Relaxed surfaces of GaCr2Mn3 (P-3m1)

Miller indices refer to the conventional cell with roughly a = 4.3 Å, c = 5.3 Å. A slab's termination, or an adsorbate's site, needn't be the most stable one. Unless it was free, the lattice is the bulk crystal's, which may come from another functional.

A (11-20) slab (8 Cr, 4 Ga and 12 Mn atoms, net moment 17.7 μB), relaxed in r2SCAN:
24
Lattice="5.3251 0 0 0 7.485 0 0 0 20.7622" pbc="T T F"
Mn 4.416 1.237 7.08
Mn 2.663 3.743 7.082
Mn 0.909 6.248 7.08
Ga 0 3.743 7.214
Cr 1.725 1.272 7.265
Cr 3.6 6.213 7.265
Ga 0 0 9.274
Mn 2.663 0 9.292
Cr 3.634 2.548 9.287
Cr 1.691 4.937 9.287
Mn 0.971 2.465 9.357
Mn 4.354 5.02 9.357
Mn 4.354 1.277 11.405
Mn 0.971 6.208 11.405
Cr 1.691 1.195 11.475
Ga 0 3.743 11.488
Mn 2.663 3.743 11.47
Cr 3.634 6.29 11.475
Ga 0 0 13.548
Cr 3.6 2.471 13.497
Cr 1.725 5.014 13.497
Mn 2.663 0 13.68
Mn 0.909 2.505 13.683
Mn 4.416 4.98 13.683

A (11-20) slab with H added as an adsorbate (16 Cr, 8 Ga, 1 H and 24 Mn atoms, net moment 35.1 μB), relaxed in r2SCAN with the first 24 atoms held:
49
Lattice="5.3251 7.485 0 -5.3251 7.485 0 0 0 20.7622" pbc="T T F"
Mn -2.663 3.743 5.832
Mn 2.663 3.743 5.832
Mn -4.416 6.248 5.83
Mn 0.909 6.248 5.83
Mn -0.909 8.722 5.83
Mn 4.416 8.722 5.83
Ga 0 3.743 5.964
Cr -1.725 6.213 6.015
Cr 3.6 6.213 6.015
Cr -3.6 8.757 6.015
Cr 1.725 8.757 6.015
Ga 0 11.228 5.964
Ga 0 0 8.024
Cr -1.691 2.548 8.037
Cr 1.691 4.937 8.037
Mn -2.663 7.485 8.042
Ga 0 7.485 8.024
Mn 2.663 7.485 8.042
Cr -1.691 10.033 8.037
Cr 1.691 12.422 8.037
Mn 0.971 2.465 8.107
Mn -0.971 5.02 8.107
Mn 0.971 9.95 8.107
Mn -0.971 12.505 8.107
Ga -0.023 3.731 10.242
Mn 2.646 3.737 10.218
Mn -4.369 6.21 10.167
Mn 0.954 6.197 10.152
Cr -1.711 6.273 10.237
Cr 3.622 6.271 10.23
Mn -0.983 8.747 10.168
Cr 1.675 8.669 10.233
Mn 4.349 8.745 10.168
Ga -0.02 11.221 10.209
Mn 2.64 11.206 10.233
Cr -3.627 8.685 10.26
Cr 1.693 4.992 12.232
Cr 1.704 12.479 12.244
Ga 5.284 7.442 12.329
Ga -0.017 7.455 12.312
Cr -1.774 9.948 12.264
Cr 3.561 9.932 12.253
Mn 0.865 2.482 12.44
Mn -0.931 4.956 12.446
Mn -2.685 7.467 12.439
Mn 2.631 7.459 12.434
Mn 0.86 9.955 12.401
Mn -0.953 12.436 12.402
H -0.558 10.823 13.364

A (11-20) slab with H added as an adsorbate (16 Cr, 8 Ga, 1 H and 24 Mn atoms, net moment 34.8 μB), relaxed in r2SCAN with the first 24 atoms held:
49
Lattice="5.3251 7.485 0 -5.3251 7.485 0 0 0 20.7622" pbc="T T F"
Mn -2.663 3.743 5.832
Mn 2.663 3.743 5.832
Mn -4.416 6.248 5.83
Mn 0.909 6.248 5.83
Mn -0.909 8.722 5.83
Mn 4.416 8.722 5.83
Ga 0 3.743 5.964
Cr -1.725 6.213 6.015
Cr 3.6 6.213 6.015
Cr -3.6 8.757 6.015
Cr 1.725 8.757 6.015
Ga 0 11.228 5.964
Ga 0 0 8.024
Cr -1.691 2.548 8.037
Cr 1.691 4.937 8.037
Mn -2.663 7.485 8.042
Ga 0 7.485 8.024
Mn 2.663 7.485 8.042
Cr -1.691 10.033 8.037
Cr 1.691 12.422 8.037
Mn 0.971 2.465 8.107
Mn -0.971 5.02 8.107
Mn 0.971 9.95 8.107
Mn -0.971 12.505 8.107
Mn -2.658 3.75 10.234
Ga 0 3.743 10.195
Mn 2.658 3.735 10.234
Mn -4.362 6.208 10.158
Mn 0.965 6.212 10.172
Cr -1.699 6.29 10.221
Cr 3.625 6.283 10.245
Cr -3.626 8.68 10.221
Cr 1.7 8.687 10.245
Mn -0.963 8.762 10.158
Mn 4.361 8.758 10.172
Ga 0 11.228 10.247
Cr -1.724 9.954 12.25
Cr 1.724 12.501 12.25
Cr -1.713 2.489 12.278
Cr 1.713 4.996 12.278
Ga -5.315 7.49 12.314
Ga -0.01 7.48 12.314
Mn 0.929 2.485 12.365
Mn -0.929 5 12.365
Mn -2.663 7.485 12.431
Mn 2.663 7.485 12.437
Mn 0.908 9.991 12.45
Mn -0.908 12.465 12.45
H 0 3.743 13.333

A (11-20) slab with H added as an adsorbate (16 Cr, 8 Ga, 1 H and 24 Mn atoms, net moment 35.4 μB), relaxed in r2SCAN with the first 24 atoms held:
49
Lattice="5.3251 7.485 0 -5.3251 7.485 0 0 0 20.7622" pbc="T T F"
Mn -2.663 3.743 5.832
Mn 2.663 3.743 5.832
Mn -4.416 6.248 5.83
Mn 0.909 6.248 5.83
Mn -0.909 8.722 5.83
Mn 4.416 8.722 5.83
Ga 0 3.743 5.964
Cr -1.725 6.213 6.015
Cr 3.6 6.213 6.015
Cr -3.6 8.757 6.015
Cr 1.725 8.757 6.015
Ga 0 11.228 5.964
Ga 0 0 8.024
Cr -1.691 2.548 8.037
Cr 1.691 4.937 8.037
Mn -2.663 7.485 8.042
Ga 0 7.485 8.024
Mn 2.663 7.485 8.042
Cr -1.691 10.033 8.037
Cr 1.691 12.422 8.037
Mn 0.971 2.465 8.107
Mn -0.971 5.02 8.107
Mn 0.971 9.95 8.107
Mn -0.971 12.505 8.107
Mn -1.012 8.734 10.14
Ga -0.018 3.734 10.243
Mn 2.651 3.725 10.217
Mn -4.378 6.186 10.169
Mn 0.945 6.203 10.162
Cr -1.719 6.26 10.237
Cr 3.615 6.282 10.226
Cr -3.67 8.66 10.233
Cr 1.652 8.676 10.233
Mn 4.329 8.758 10.176
Mn 2.653 11.22 10.166
Ga 0 11.18 10.263
Cr 1.709 4.991 12.24
Cr 1.733 12.439 12.247
Ga -0.027 7.493 12.314
Ga 5.297 7.463 12.332
Cr -1.749 9.928 12.25
Cr 3.528 9.987 12.257
Mn 0.863 2.479 12.426
Mn -0.911 4.989 12.442
Mn -2.698 7.457 12.417
Mn 2.641 7.457 12.409
Mn -0.938 12.459 12.407
Mn 0.882 9.969 12.506
H 2.289 10.978 13.323

A (11-20) slab (16 Cr, 8 Ga and 24 Mn atoms, net moment 35 μB), relaxed in r2SCAN with the first 24 atoms held:
48
Lattice="5.3251 7.485 0 -5.3251 7.485 0 0 0 20.7622" pbc="T T F"
Mn -2.663 3.743 5.832
Mn 2.663 3.743 5.832
Mn -4.416 6.248 5.83
Mn 0.909 6.248 5.83
Mn -0.909 8.722 5.83
Mn 4.416 8.722 5.83
Ga 0 3.743 5.964
Cr -1.725 6.213 6.015
Cr 3.6 6.213 6.015
Cr -3.6 8.757 6.015
Cr 1.725 8.757 6.015
Ga 0 11.228 5.964
Ga 0 0 8.024
Cr -1.691 2.548 8.037
Cr 1.691 4.937 8.037
Mn -2.663 7.485 8.042
Ga 0 7.485 8.024
Mn 2.663 7.485 8.042
Cr -1.691 10.033 8.037
Cr 1.691 12.422 8.037
Mn 0.971 2.465 8.107
Mn -0.971 5.02 8.107
Mn 0.971 9.95 8.107
Mn -0.971 12.505 8.107
Ga -0.016 3.732 10.239
Mn 2.647 3.73 10.222
Mn -4.372 6.2 10.161
Mn 0.953 6.195 10.155
Cr -1.711 6.277 10.228
Cr 3.615 6.273 10.226
Cr -3.649 8.67 10.234
Mn -0.985 8.75 10.161
Cr 1.672 8.666 10.228
Mn 4.341 8.748 10.161
Ga -0.015 11.22 10.232
Mn 2.649 11.215 10.226
Cr 1.705 4.997 12.246
Cr 3.574 9.943 12.25
Ga -0.018 7.462 12.307
Ga 5.299 7.464 12.313
Cr -1.752 9.949 12.252
Cr 1.705 12.484 12.253
Mn 0.883 2.488 12.433
Mn -0.928 4.963 12.434
Mn -2.683 7.473 12.424
Mn 2.642 7.47 12.427
Mn 0.882 9.968 12.423
Mn -0.933 12.454 12.426

A (11-20) slab with CO added as an adsorbate (1 C, 16 Cr, 8 Ga, 24 Mn and 1 O atoms, net moment 33.7 μB), relaxed in r2SCAN with the first 24 atoms held:
50
Lattice="5.3251 7.485 0 -5.3251 7.485 0 0 0 20.7622" pbc="T T F"
Mn -2.663 3.743 5.832
Mn 2.663 3.743 5.832
Mn -4.416 6.248 5.83
Mn 0.909 6.248 5.83
Mn -0.909 8.722 5.83
Mn 4.416 8.722 5.83
Ga 0 3.743 5.964
Cr -1.725 6.213 6.015
Cr 3.6 6.213 6.015
Cr -3.6 8.757 6.015
Cr 1.725 8.757 6.015
Ga 0 11.228 5.964
Ga 0 0 8.024
Cr -1.691 2.548 8.037
Cr 1.691 4.937 8.037
Mn -2.663 7.485 8.042
Ga 0 7.485 8.024
Mn 2.663 7.485 8.042
Cr -1.691 10.033 8.037
Cr 1.691 12.422 8.037
Mn 0.971 2.465 8.107
Mn -0.971 5.02 8.107
Mn 0.971 9.95 8.107
Mn -0.971 12.505 8.107
Ga -0.111 3.646 10.248
Mn 2.568 3.669 10.193
Mn 0.853 6.113 10.165
Cr -1.827 6.194 10.245
Cr 3.513 6.203 10.202
Mn -1.113 8.685 10.167
Mn 4.227 8.683 10.163
Ga -0.117 11.145 10.228
Mn 2.56 11.146 10.229
Mn 0.855 13.61 10.159
Cr -3.781 8.593 10.273
Cr 1.53 8.586 10.251
Cr 1.63 4.888 12.229
Cr -1.896 9.906 12.246
Ga 5.151 7.316 12.294
Ga -0.15 7.373 12.305
Cr 3.445 9.853 12.254
Cr 1.544 12.402 12.254
Mn -1.043 4.872 12.442
Mn -2.8 7.393 12.432
Mn 2.519 7.371 12.399
Mn 0.764 9.869 12.398
Mn -1.067 12.304 12.359
Mn 0.732 2.379 12.454
C -1.296 11.762 14.141
O -1.395 11.528 15.27

A (11-20) slab with CO added as an adsorbate (1 C, 16 Cr, 8 Ga, 24 Mn and 1 O atoms, net moment 33.5 μB), relaxed in r2SCAN with the first 24 atoms held:
50
Lattice="5.3251 7.485 0 -5.3251 7.485 0 0 0 20.7622" pbc="T T F"
Mn -2.663 3.743 5.832
Mn 2.663 3.743 5.832
Mn -4.416 6.248 5.83
Mn 0.909 6.248 5.83
Mn -0.909 8.722 5.83
Mn 4.416 8.722 5.83
Ga 0 3.743 5.964
Cr -1.725 6.213 6.015
Cr 3.6 6.213 6.015
Cr -3.6 8.757 6.015
Cr 1.725 8.757 6.015
Ga 0 11.228 5.964
Ga 0 0 8.024
Cr -1.691 2.548 8.037
Cr 1.691 4.937 8.037
Mn -2.663 7.485 8.042
Ga 0 7.485 8.024
Mn 2.663 7.485 8.042
Cr -1.691 10.033 8.037
Cr 1.691 12.422 8.037
Mn 0.971 2.465 8.107
Mn -0.971 5.02 8.107
Mn 0.971 9.95 8.107
Mn -0.971 12.505 8.107
Mn -0.86 1.35 10.14
Mn 1.075 6.275 10.146
Mn -2.593 3.792 10.22
Ga 0.093 3.822 10.24
Mn -4.236 6.288 10.192
Cr 3.772 6.361 10.236
Cr 1.805 8.738 10.194
Cr -3.498 8.778 10.248
Mn -0.852 8.844 10.174
Ga 0.082 11.336 10.237
Cr -1.575 6.361 10.267
Mn -2.567 11.305 10.252
Cr -1.604 2.544 12.227
Cr 1.842 5.126 12.244
Cr -3.422 5.026 12.276
Ga -5.216 7.625 12.303
Ga 0.15 7.591 12.298
Cr -1.565 10.014 12.288
Mn 1.044 2.617 12.437
Mn -0.763 5.068 12.443
Mn -2.553 7.552 12.432
Mn 2.783 7.587 12.423
Mn 1.068 10.047 12.361
Mn -0.851 12.645 12.488
C 0.318 11.171 13.65
O -0.218 11.927 14.442

A (11-20) slab with CO added as an adsorbate (1 C, 16 Cr, 8 Ga, 24 Mn and 1 O atoms, net moment 33.5 μB), relaxed in r2SCAN with the first 24 atoms held:
50
Lattice="5.3251 7.485 0 -5.3251 7.485 0 0 0 20.7622" pbc="T T F"
Mn -2.663 3.743 5.832
Mn 2.663 3.743 5.832
Mn -4.416 6.248 5.83
Mn 0.909 6.248 5.83
Mn -0.909 8.722 5.83
Mn 4.416 8.722 5.83
Ga 0 3.743 5.964
Cr -1.725 6.213 6.015
Cr 3.6 6.213 6.015
Cr -3.6 8.757 6.015
Cr 1.725 8.757 6.015
Ga 0 11.228 5.964
Ga 0 0 8.024
Cr -1.691 2.548 8.037
Cr 1.691 4.937 8.037
Mn -2.663 7.485 8.042
Ga 0 7.485 8.024
Mn 2.663 7.485 8.042
Cr -1.691 10.033 8.037
Cr 1.691 12.422 8.037
Mn 0.971 2.465 8.107
Mn -0.971 5.02 8.107
Mn 0.971 9.95 8.107
Mn -0.971 12.505 8.107
Mn 0.961 6.208 10.149
Mn 4.35 8.772 10.144
Mn -2.655 3.743 10.198
Mn 2.658 3.744 10.228
Mn -4.355 6.198 10.187
Cr -1.69 6.295 10.166
Cr 3.622 6.292 10.224
Cr 1.699 8.691 10.205
Mn -0.98 8.752 10.163
Ga -0.004 11.212 10.24
Ga -0.01 3.76 10.267
Cr -3.636 8.672 10.255
Cr -1.722 2.483 12.228
Cr 1.741 12.391 12.245
Cr 1.685 5.023 12.254
Ga 0.01 7.448 12.274
Ga 5.294 7.504 12.284
Cr -1.73 9.943 12.253
Mn 0.904 2.502 12.438
Mn -0.951 5.002 12.396
Mn 2.653 7.49 12.421
Mn 0.891 9.939 12.427
Mn -0.911 12.463 12.421
Mn -2.698 7.492 12.51
C -1.903 5.852 13.718
O -2.44 6.582 14.525

A (11-20) slab (16 Cr, 8 Ga and 24 Mn atoms, net moment 34.8 μB), relaxed in r2SCAN with the first 24 atoms held:
48
Lattice="5.3251 7.485 0 -5.3251 7.485 0 0 0 20.7622" pbc="T T F"
Mn -2.663 3.743 5.832
Mn 2.663 3.743 5.832
Mn -4.416 6.248 5.83
Mn 0.909 6.248 5.83
Mn -0.909 8.722 5.83
Mn 4.416 8.722 5.83
Ga 0 3.743 5.964
Cr -1.725 6.213 6.015
Cr 3.6 6.213 6.015
Cr -3.6 8.757 6.015
Cr 1.725 8.757 6.015
Ga 0 11.228 5.964
Ga 0 0 8.024
Cr -1.691 2.548 8.037
Cr 1.691 4.937 8.037
Mn -2.663 7.485 8.042
Ga 0 7.485 8.024
Mn 2.663 7.485 8.042
Cr -1.691 10.033 8.037
Cr 1.691 12.422 8.037
Mn 0.971 2.465 8.107
Mn -0.971 5.02 8.107
Mn 0.971 9.95 8.107
Mn -0.971 12.505 8.107
Ga -0.101 3.653 10.241
Mn 2.57 3.666 10.218
Mn 0.86 6.126 10.156
Cr -1.813 6.207 10.228
Cr 3.511 6.208 10.227
Mn -1.097 8.69 10.154
Mn 4.229 8.691 10.155
Ga -0.1 11.137 10.24
Mn 2.569 11.151 10.221
Mn 0.861 13.611 10.156
Cr -3.781 8.591 10.253
Cr 1.546 8.591 10.251
Cr 1.597 4.917 12.244
Cr 1.596 12.403 12.246
Ga -0.143 7.386 12.291
Ga 5.182 7.386 12.29
Cr -1.866 9.864 12.257
Cr 3.459 9.864 12.258
Mn 0.765 2.411 12.448
Mn -1.04 4.882 12.43
Mn -2.798 7.392 12.426
Mn 2.526 7.391 12.425
Mn 0.766 9.895 12.446
Mn -1.042 12.367 12.426
